Relaxed crystal structures

NpNi4Cd (F-43m), relaxed in r2SCAN:
{"group": "F-43m", "cell": {"a": 6.986}, "sites": [["Np", "4a", 0, 0, 0], ["Ni", "16e", 0.6242, 0.6242, 0.6242], ["Cd", "4c", 0.25, 0.25, 0.25]]}

PuMgNi4 (F-43m), relaxed in r2SCAN:
{"group": "F-43m", "cell": {"a": 6.951}, "sites": [["Pu", "4a", 0, 0, 0], ["Ni", "16e", 0.6235, 0.6235, 0.6235], ["Mg", "4c", 0.25, 0.25, 0.25]]}

PuNi4Cd (F-43m), relaxed in r2SCAN:
{"group": "F-43m", "cell": {"a": 7}, "sites": [["Pu", "4a", 0, 0, 0], ["Ni", "16e", 0.6236, 0.6236, 0.6236], ["Cd", "4c", 0.25, 0.25, 0.25]]}

NpNi4Zn (F-43m), relaxed in r2SCAN:
{"group": "F-43m", "cell": {"a": 6.852}, "sites": [["Np", "4a", 0, 0, 0], ["Ni", "16e", 0.6238, 0.6238, 0.6238], ["Zn", "4c", 0.25, 0.25, 0.25]]}

NpNi4Hg (F-43m), relaxed in r2SCAN:
{"group": "F-43m", "cell": {"a": 7}, "sites": [["Np", "4a", 0, 0, 0], ["Ni", "16e", 0.6243, 0.6243, 0.6243], ["Hg", "4c", 0.25, 0.25, 0.25]]}

Ni4CdIn (F-43m), relaxed in r2SCAN:
{"group": "F-43m", "cell": {"a": 6.857}, "sites": [["Cd", "4a", 0, 0, 0], ["Ni", "16e", 0.625, 0.625, 0.625], ["In", "4c", 0.25, 0.25, 0.25]]}

MgNi4In (F-43m), relaxed in PBE:
{"group": "F-43m", "cell": {"a": 6.886}, "sites": [["Mg", "4a", 0, 0, 0], ["Ni", "16e", 0.6251, 0.6251, 0.6251], ["In", "4c", 0.25, 0.25, 0.25]]}
